Relaxed crystal structures

Mn2(BO3)(CO3) (P1), relaxed in r2SCAN:
{"group": "P1", "cell": {"a": 5.848, "b": 5.669, "c": 5.712, "alpha": 47.87, "beta": 48, "gamma": 49.13}, "sites": [["Mn", "1a", 0, 0, 0], ["Mn", "1a", 0.5217, 0.5096, 0.5092], ["B", "1a", 0.2639, 0.2427, 0.2523], ["C", "1a", 0.7459, 0.776, 0.76], ["O", "1a", 0.5474, -0.0522, 0.2633], ["O", "1a", 0.2804, 0.5335, -0.0558], ["O", "1a", -0.0245, 0.2553, 0.5387], ["O", "1a", 0.4814, 0.0548, 0.7541], ["O", "1a", 0.7325, 0.5038, 0.0492], ["O", "1a", 0.0119, 0.7647, 0.488]]}

Mn2(BO3)(CO3) (P-1), relaxed in r2SCAN:
{"group": "P-1", "cell": {"a": 4.66, "b": 5.747, "c": 8.16, "alpha": 76.94, "beta": 90.15, "gamma": 114.9}, "sites": [["Mn", "1a", 0, 0, 0], ["Mn", "1f", 0.5, 0, 0.5], ["Mn", "2i", 0.2679, 0.4834, 0.237], ["B", "2i", 0.3883, 0.785, 0.8685], ["C", "2i", 0.8886, 0.7416, 0.3752], ["O", "2i", 0.5172, 0.7849, 0.7163], ["O", "2i", 0.0907, 0.7787, 0.8813], ["O", "2i", 0.5499, 0.7712, 0.0091], ["O", "2i", 0.0195, 0.7272, 0.243], ["O", "2i", 0.612, 0.7373, 0.3767], ["O", "2i", 0.0336, 0.7593, 0.5113]]}

Ni2(BO3)(CO3) (P-1), relaxed in r2SCAN:
{"group": "P-1", "cell": {"a": 4.536, "b": 5.46, "c": 7.897, "alpha": 76.61, "beta": 89.84, "gamma": 114.86}, "sites": [["Ni", "1a", 0, 0, 0], ["Ni", "1f", 0.5, 0, 0.5], ["Ni", "2i", 0.2614, 0.4875, 0.2459], ["B", "2i", 0.3803, 0.7684, 0.8747], ["C", "2i", 0.8811, 0.7451, 0.3754], ["O", "2i", 0.5206, 0.7668, 0.7208], ["O", "2i", 0.0752, 0.7639, 0.8793], ["O", "2i", 0.5387, 0.761, 0.0223], ["O", "2i", 0.0201, 0.7373, 0.2373], ["O", "2i", 0.5981, 0.7449, 0.3756], ["O", "2i", 0.0214, 0.7515, 0.5171]]}

Ni2(BO3)(CO3) (P2/c), relaxed in r2SCAN:
{"group": "P2/c", "cell": {"a": 5.497, "b": 4.521, "c": 7.059, "beta": 102.92}, "sites": [["Ni", "2a", 0, 0, 0], ["Ni", "2b", 0.5, 0.5, 0], ["B", "2e", 0, 0.5062, 0.25], ["C", "2f", 0.5, 0.0022, 0.75], ["O", "2e", 0, 0.2005, 0.25], ["O", "4g", 0.8531, 0.6549, 0.0966], ["O", "2f", 0.5, 0.7189, 0.75], ["O", "4g", 0.36, 0.144, 0.61]]}

Mn2(BO3)(CO3) (P1), relaxed in r2SCAN:
{"group": "P1", "cell": {"a": 4.617, "b": 4.79, "c": 5.669, "alpha": 67.37, "beta": 113.45, "gamma": 120.04}, "sites": [["Mn", "1a", 0, 0, 0], ["Mn", "1a", 0.5093, 0.4784, 0.5405], ["B", "1a", 0.2569, 0.7423, 0.7815], ["C", "1a", 0.7491, 0.2242, 0.2585], ["O", "1a", 0.0211, 0.4902, 0.2759], ["O", "1a", 0.2459, 0.0258, 0.7819], ["O", "1a", 0.4599, 0.2108, 0.255], ["O", "1a", 0.565, 0.7587, 0.7823], ["O", "1a", 0.755, 0.9596, 0.2501], ["O", "1a", 0.9705, 0.4538, 0.7711]]}

Mn2(BO3)(CO3) (P-1), relaxed in r2SCAN:
{"group": "P-1", "cell": {"a": 4.786, "b": 5.706, "c": 7.376, "alpha": 74.16, "beta": 87.52, "gamma": 88.58}, "sites": [["Mn", "2i", 0.2313, 0.2506, 0.241], ["Mn", "2i", 0.2357, 0.2458, 0.7635], ["B", "2i", 0.2692, 0.7407, 0.9936], ["C", "2i", 0.2426, 0.7564, 0.5024], ["O", "2i", 0.0293, 0.2438, 0.4896], ["O", "2i", 0.1199, 0.8894, 0.8546], ["O", "2i", 0.1314, 0.5898, 0.1499], ["O", "2i", 0.3704, 0.9052, 0.3608], ["O", "2i", 0.3828, 0.6115, 0.6281], ["O", "2i", 0.4409, 0.2561, 0.0123]]}

Co2(BO3)(CO3) (P-1), relaxed in r2SCAN:
{"group": "P-1", "cell": {"a": 4.612, "b": 5.541, "c": 7.873, "alpha": 75.89, "beta": 89.99, "gamma": 114.98}, "sites": [["Co", "1a", 0, 0, 0], ["Co", "1f", 0.5, 0, 0.5], ["Co", "2i", 0.2657, 0.486, 0.2388], ["B", "2i", 0.3763, 0.7684, 0.8767], ["C", "2i", 0.8739, 0.7535, 0.3702], ["O", "2i", 0.5065, 0.7581, 0.7229], ["O", "2i", 0.0756, 0.7638, 0.8823], ["O", "2i", 0.5407, 0.7676, 0.0223], ["O", "2i", 0.0206, 0.7659, 0.2266], ["O", "2i", 0.5926, 0.7474, 0.3732], ["O", "2i", 0.0097, 0.7434, 0.5121]]}

CuCo(CO3)2 (P-1), relaxed in r2SCAN:
{"group": "P-1", "cell": {"a": 5.846, "b": 5.516, "c": 5.633, "alpha": 48.17, "beta": 47.71, "gamma": 49.42}, "sites": [["Co", "1a", 0, 0, 0], ["Cu", "1h", 0.5, 0.5, 0.5], ["C", "2i", 0.2723, 0.2331, 0.2466], ["O", "2i", 0.5428, -0.0421, 0.2412], ["O", "2i", 0.2742, 0.5149, -0.0402], ["O", "2i", 0.0071, 0.2326, 0.5271]]}

V2O2(CO3) (C2/c), relaxed in r2SCAN:
{"group": "C2/c", "cell": {"a": 12.824, "b": 4.628, "c": 5.518, "beta": 107.84}, "sites": [["V", "8f", 0.8467, 0.7862, 0.2191], ["C", "4e", 0, 0.2735, 0.25], ["O", "4e", 0, 0.9946, 0.25], ["O", "8f", 0.9194, 0.4101, 0.0963], ["O", "8f", 0.7935, 0.0797, 0.3802]]}

CrVO2(CO3) (P-1), relaxed in r2SCAN:
{"group": "P-1", "cell": {"a": 6.699, "b": 4.633, "c": 5.534, "alpha": 90.52, "beta": 106.29, "gamma": 110.21}, "sites": [["V", "2i", 0.6897, 0.6236, 0.2288], ["Cr", "2i", 0.307, 0.9336, 0.2769], ["C", "2i", 0.0019, 0.2699, 0.245], ["O", "2i", 0.0031, 0.9911, 0.2471], ["O", "2i", 0.8389, 0.3234, 0.0909], ["O", "2i", 0.163, 0.4905, 0.3994], ["O", "2i", 0.5893, 0.8824, 0.3787], ["O", "2i", 0.4206, 0.2921, 0.1268]]}

Cr2O2(CO3) (C2/c), relaxed in r2SCAN:
{"group": "C2/c", "cell": {"a": 12.503, "b": 4.613, "c": 5.447, "beta": 107.82}, "sites": [["Cr", "8f", 0.8466, 0.7753, 0.218], ["C", "4e", 0, 0.2662, 0.25], ["O", "4e", 0, 0.9864, 0.25], ["O", "8f", 0.9186, 0.4043, 0.0918], ["O", "8f", 0.7949, 0.0873, 0.3744]]}
